Relaxed surfaces of Sc2Co3Si5 (C2/c)

Miller indices refer to the conventional cell with roughly a = 10.5 Å, b = 11.2 Å, c = 5.3 Å, beta = 118.2°. A slab's termination, or an adsorbate's site, needn't be the most stable one. Unless it was free, the lattice is the bulk crystal's, which may come from another functional.

A (001) slab (36 Co, 24 Sc and 60 Si atoms), relaxed in r2SCAN:
120
Lattice="10.3643 0 0 0 11.1418 0 0 0 27.7742" pbc="T T F"
Si 3.719 4.351 7.645
Si 8.901 9.922 7.645
Co 8.25 4.053 7.658
Co 3.068 9.624 7.658
Si 7.059 2.196 7.863
Si 1.877 7.767 7.863
Si 1.862 2.965 8.034
Si 7.044 8.536 8.034
Si 1.824 0.151 8.14
Si 10.334 4.426 8.149
Si 7.006 5.722 8.14
Si 5.152 9.997 8.149
Sc 4.302 1.487 8.159
Sc 9.744 1.478 8.224
Co 1.94 5.544 8.223
Sc 4.562 7.049 8.224
Sc 9.484 7.058 8.159
Co 7.122 11.115 8.223
Co 5.691 3.928 8.477
Co 0.509 9.498 8.477
Co 1.912 1.548 9.878
Co 7.094 7.119 9.878
Si 7.73 1.091 10.058
Si 2.547 6.662 10.058
Sc 8.256 4.007 10.159
Sc 3.074 9.578 10.159
Si 5.804 2.559 10.33
Si 0.609 3.261 10.307
Si 5.777 5.362 10.325
Si 0.622 8.13 10.33
Si 5.792 8.832 10.307
Si 0.595 10.933 10.325
Co 0.571 5.54 10.381
Co 5.754 11.111 10.381
Sc 3.333 4.013 10.466
Sc 8.515 9.584 10.466
Si 3.822 1.05 10.818
Si 9.005 6.621 10.818
Co 9.695 1.567 10.951
Co 4.513 7.138 10.951
Co 5.845 3.996 12.12
Co 0.663 9.567 12.12
Si 1.321 4.504 12.328
Si 6.504 10.074 12.328
Co 4.558 0.023 12.746
Si 9.738 0.154 12.714
Sc 1.797 1.57 12.669
Si 9.738 3.042 12.719
Co 9.74 5.594 12.746
Si 4.556 5.725 12.714
Sc 6.979 7.141 12.669
Si 4.556 8.613 12.719
Sc 7.303 1.562 12.809
Si 4.564 2.336 12.75
Sc 2.121 7.133 12.809
Si 9.746 7.907 12.75
Si 7.77 4.498 13.052
Si 2.588 10.069 13.052
Co 3.244 4.016 13.279
Co 8.426 9.587 13.279
Co 9.806 1.555 14.495
Co 4.624 7.126 14.495
Si 5.28 1.073 14.723
Si 0.098 6.644 14.723
Si 8.486 3.235 15.024
Sc 5.748 4.009 14.965
Co 8.493 5.548 15.028
Si 3.304 8.806 15.024
Sc 0.565 9.58 14.965
Co 3.31 11.119 15.028
Si 3.313 2.529 15.055
Sc 0.889 4.001 15.105
Si 3.313 5.416 15.06
Si 8.495 8.1 15.055
Sc 6.072 9.572 15.105
Si 8.495 10.987 15.06
Si 1.365 1.067 15.446
Si 6.547 6.638 15.446
Co 7.205 1.575 15.655
Co 2.023 7.146 15.655
Co 3.355 4.003 16.823
Co 8.537 9.574 16.823
Si 9.228 4.521 16.956
Si 4.046 10.092 16.956
Sc 9.717 1.558 17.309
Sc 4.535 7.129 17.309
Co 2.115 0.03 17.394
Si 7.274 0.209 17.449
Si 7.246 3.012 17.444
Co 7.297 5.601 17.394
Si 2.092 5.78 17.449
Si 2.064 8.583 17.444
Si 2.077 2.31 17.467
Si 7.259 7.881 17.467
Sc 4.794 1.563 17.615
Sc 9.976 7.134 17.615
Si 5.321 4.479 17.717
Si 0.139 10.05 17.717
Co 0.774 4.023 17.896
Co 5.956 9.594 17.896
Co 7.36 1.643 19.298
Co 2.177 7.214 19.298
Co 0.746 0.027 19.552
Si 2.716 1.145 19.625
Sc 3.306 4.093 19.55
Sc 8.749 4.083 19.616
Si 0.862 5.42 19.634
Co 5.928 5.598 19.552
Si 7.898 6.716 19.625
Sc 3.566 9.654 19.616
Sc 8.488 9.664 19.55
Si 6.045 10.99 19.634
Si 0.824 2.605 19.741
Si 6.007 8.176 19.741
Si 5.992 3.375 19.911
Si 0.81 8.946 19.911
Si 9.332 1.22 20.129
Co 4.801 1.517 20.116
Si 4.149 6.791 20.129
Co 9.983 7.088 20.116

A (010) slab (12 Co, 8 Sc and 20 Si atoms), relaxed in r2SCAN:
40
Lattice="5.3159 0 0 0.4494 9.1508 0 0 0 26.946" pbc="T T F"
Si 1.554 4.575 7.937
Si 4.212 4.575 7.953
Co 0.199 3.241 9.055
Co 2.908 5.909 9.055
Sc 2.825 2.303 9.329
Sc 5.599 6.848 9.329
Si 0.08 1.18 9.604
Si 3.027 7.971 9.604
Si 1.554 4.575 10.378
Si 4.212 4.575 10.468
Co 3.987 0 10.848
Co 1.329 0 10.938
Si 2.726 1.554 11.911
Si 0.381 7.597 11.911
Sc 5.401 2.469 12.15
Co 2.753 3.736 12.075
Co 0.354 5.415 12.075
Sc 3.023 6.682 12.15
Si 1.329 0 13.219
Si 3.987 0 13.3
Si 4.212 4.575 13.647
Si 1.554 4.575 13.728
Sc 2.798 2.107 14.797
Sc 5.625 7.044 14.797
Co 0.129 0.839 14.872
Co 2.978 8.312 14.872
Si 0.156 3.021 15.036
Si 2.951 6.13 15.036
Co 1.554 4.575 16.009
Co 4.212 4.575 16.099
Si 3.987 0 16.479
Si 1.329 0 16.569
Si 2.803 3.396 17.343
Si 0.305 5.755 17.343
Sc 5.374 2.272 17.618
Sc 3.049 6.878 17.618
Co 2.683 1.334 17.892
Co 0.424 7.817 17.892
Si 1.329 0 19.01
Si 3.987 0 18.994

A (11-1) slab (36 Co, 24 Sc and 60 Si atoms), relaxed in r2SCAN:
120
Lattice="9.1618 0 0 -0.2607 12.3422 0 0 0 29.0611" pbc="T T F"
Si 0.35 2.293 7.653
Si 4.8 8.464 7.653
Si 7.496 5.588 7.854
Si 2.784 11.759 7.854
Co 1.043 0.207 8.2
Sc 7.33 0.339 8.182
Co 5.494 6.378 8.2
Sc 2.619 6.51 8.182
Si 4.973 4.277 8.492
Co 0.091 4.402 8.549
Si 0.261 10.448 8.492
Co 4.541 10.573 8.549
Sc 2.734 2.506 9.153
Si 7.694 2.959 9.158
Sc 7.184 8.677 9.153
Si 2.982 9.13 9.158
Si 4.749 0.399 9.319
Co 5.621 2.373 9.311
Si 0.037 6.57 9.319
Co 0.91 8.544 9.311
Si 0.235 1.236 9.958
Si 4.686 7.407 9.958
Si 1.674 4.855 10.16
Co 3.825 5.385 10.214
Si 6.124 11.026 10.16
Co 8.276 11.556 10.214
Sc 6.89 5.299 10.537
Sc 2.178 11.47 10.537
Co 0.201 3.292 10.924
Co 4.652 9.463 10.924
Si 4.79 3.468 11.017
Si 0.079 9.639 11.017
Co 3.971 1.371 11.282
Co 8.421 7.543 11.282
Sc 6.956 1.354 11.444
Sc 2.244 7.525 11.444
Si 1.833 1.773 11.694
Si 6.284 7.944 11.694
Si 0.21 5.591 12.014
Si 4.661 11.762 12.014
Si 4.773 6.048 12.234
Si 0.061 12.219 12.234
Si 7.884 3.698 12.606
Si 3.173 9.869 12.606
Sc 2.722 4.168 12.778
Sc 7.172 10.339 12.778
Co 5.744 4.086 12.97
Co 1.032 10.257 12.97
Si 4.907 2.032 13.245
Si 0.196 8.204 13.245
Co 0.336 2.202 13.341
Co 4.786 8.373 13.341
Sc 2.86 0.201 13.85
Sc 7.311 6.372 13.85
Co 5.866 0.131 14.018
Co 1.154 6.302 14.018
Si 8.001 0.639 14.057
Si 3.29 6.811 14.057
Si 0.335 4.287 14.333
Si 4.786 10.458 14.333
Si 4.898 5.09 14.728
Si 0.186 11.261 14.728
Si 1.943 2.566 15.004
Co 4.079 3.075 15.044
Si 6.394 8.738 15.004
Co 8.529 9.246 15.044
Sc 7.084 3.005 15.211
Sc 2.373 9.176 15.211
Co 0.447 1.004 15.72
Co 4.897 7.175 15.72
Si 5.037 1.174 15.817
Si 0.326 7.345 15.817
Co 8.651 5.291 16.091
Co 3.94 11.462 16.091
Sc 2.511 5.209 16.283
Sc 6.962 11.38 16.283
Si 6.51 5.679 16.455
Si 1.799 11.85 16.455
Si 0.46 3.329 16.827
Si 4.911 9.5 16.827
Si 5.022 3.786 17.047
Si 0.311 9.957 17.047
Si 8.111 1.433 17.367
Si 3.4 7.604 17.367
Sc 2.988 1.852 17.617
Sc 7.439 8.024 17.617
Co 5.973 1.834 17.779
Co 1.262 8.006 17.779
Si 0.443 5.909 18.044
Si 4.893 12.08 18.044
Co 5.032 6.085 18.137
Co 0.32 12.256 18.137
Sc 7.505 4.078 18.524
Sc 2.794 10.249 18.524
Co 1.408 3.992 18.847
Co 5.858 10.163 18.847
Si 3.559 4.522 18.901
Si 8.01 10.694 18.901
Si 0.547 1.97 19.103
Si 4.997 8.141 19.103
Si 5.195 2.807 19.742
Si 0.484 8.978 19.742
Co 4.323 0.833 19.75
Co 8.773 7.004 19.75
Si 2.251 0.247 19.903
Sc 7.21 0.7 19.908
Si 6.701 6.418 19.903
Sc 2.499 6.871 19.908
Co 5.142 4.975 20.512
Co 0.431 11.146 20.512
Si 0.26 5.1 20.569
Si 4.711 11.271 20.569
Sc 2.614 2.867 20.879
Co 8.901 2.999 20.861
Sc 7.064 9.038 20.879
Co 4.19 9.17 20.861
Si 6.899 3.79 21.207
Si 2.188 9.961 21.207
Si 0.432 0.913 21.408
Si 4.883 7.084 21.408
